Relaxed surfaces of Sc3SbO7 (C2221)

Miller indices refer to the conventional cell with roughly a = 7.2 Å, b = 10.0 Å, c = 7.1 Å. A slab's termination, or an adsorbate's site, needn't be the most stable one. Unless it was free, the lattice is the bulk crystal's, which may come from another functional.

A (401) slab (84 O, 12 Sb and 36 Sc atoms), relaxed in r2SCAN with the first 49 atoms held:
132
Lattice="9.9981 0 0 4.9991 14.6164 0 0 0 25.1093" pbc="T T F"
Sb 4.999 12.051 10.734
Sc 9.998 12.006 10.913
O 11.243 4.453 10.951
Sc 7.363 6.462 11.032
O 8.753 4.895 11.063
O 5.811 13.771 11.16
O 8.568 13.771 11.16
O 11.28 13.771 11.16
Sc 2.364 6.464 11.289
O 3.754 8.03 11.258
Sc 4.999 0.919 11.408
O 6.244 8.472 11.369
Sb 9.998 0.874 11.587
O 8.679 7.809 11.911
Sc 12.633 9.96 11.913
O 3.717 2.59 12.026
O 6.429 2.59 12.026
O 9.186 2.59 12.026
O 11.317 8.357 12.049
O 6.318 11.44 12.003
Sc 7.634 9.837 12.139
O 13.678 11.988 12.141
Sb 9.998 4.307 12.465
Sc 4.999 4.262 12.644
O 11.243 11.325 12.683
O 8.753 11.767 12.794
Sc 7.363 13.334 12.763
O 3.569 6.026 12.892
O 6.281 6.026 12.892
O 10.81 6.026 12.892
O 8.753 0.286 12.989
Sc 12.362 13.335 13.02
O 1.245 0.727 13.101
Sc 4.999 7.791 13.139
Sb 9.998 7.746 13.318
O 3.68 0.065 13.642
Sc 7.634 2.216 13.645
O 1.319 3.696 13.735
O 6.318 0.613 13.78
O 3.717 9.462 13.757
O 6.429 9.462 13.757
O 9.186 9.462 13.757
Sc 2.635 2.093 13.87
O 8.679 4.244 13.873
Sb 9.998 11.179 14.196
O 6.244 3.581 14.414
Sc 4.999 11.134 14.376
O 3.754 4.023 14.525
Sc 2.364 5.589 14.494
O 13.634 11.629 7.199
O 6.571 5.824 7.334
O 5.82 0.048 7.493
O 3.772 5.911 7.481
O 4.921 3.38 7.588
O 8.67 0.252 7.714
Sc 4.744 13.192 7.743
Sc 12.422 7.284 7.845
O 11.356 8.992 7.79
O 8.775 9.144 7.906
O 1.26 0.005 8.017
Sc 7.394 7.556 8.002
Sb 5.098 1.608 8.154
O 3.747 8.597 8.435
Sc 12.688 10.425 8.434
Sc 10.093 1.704 8.503
O 1.359 3.529 8.48
Sb 5.183 5.186 8.558
O 6.384 9.276 8.677
Sc 7.88 10.758 8.745
O 8.845 3.361 8.813
O 8.939 12.457 8.959
O 6.225 12.112 9.153
Sc 12.39 14.402 9.198
O 3.644 1.298 9.347
Sc 9.986 4.941 9.281
O 8.672 6.821 9.273
O 11.359 6.8 9.445
Sc 10.085 8.718 9.412
Sc 7.573 13.882 9.399
O 5.818 6.88 9.497
O 13.677 12.872 9.511
O 6.237 1.573 9.689
Sb 5.025 8.614 9.873
Sc 2.586 3.164 10.036
O 6.4 4.534 9.964
O 3.793 4.897 10.031
O 11.409 10.521 10.065
O 8.7 1.001 10.155
O 4.167 10.348 10.226
O 1.215 1.645 10.321
Sc 7.643 3.017 10.407
O 8.758 10.205 10.44
O 6.275 12.896 14.542
O 10.812 12.9 14.609
O 13.578 12.605 14.701
O 8.64 7.181 14.768
O 11.214 7.555 14.816
Sc 7.255 5.49 14.856
O 5.97 7.346 14.938
Sb 9.998 14.611 15.059
Sc 0.061 0.018 15.336
O 4.184 1.725 15.407
O 8.708 1.824 15.44
Sc 7.449 9.003 15.353
Sc 9.937 3.602 15.547
O 11.326 10.566 15.489
O 8.517 11.096 15.546
O 1.376 1.832 15.618
O 3.391 6.894 15.834
O 11.172 5.06 16.037
Sb 4.911 3.484 16.1
Sc 12.116 8.797 16.236
Sc 7.238 12.539 16.217
O 8.594 4.959 16.332
O 5.833 10.796 16.274
Sc 12.425 12.561 16.255
Sc 9.941 6.571 16.396
O 8.674 14.006 16.37
O 11.285 14.423 16.539
O 5.647 5.296 16.601
Sb 5.1 7.193 16.624
Sc 2.688 1.221 16.917
O 13.763 14.145 16.864
Sc 7.61 1.189 16.979
O 6.294 14.201 16.981
O 6.31 2.62 17.072
O 6.681 8.154 17.208
O 3.506 3.049 17.382
O 10.773 8.043 17.352
O 13.202 11.131 17.408
O 4.035 8.662 17.47
Sb 4.87 10.389 17.988
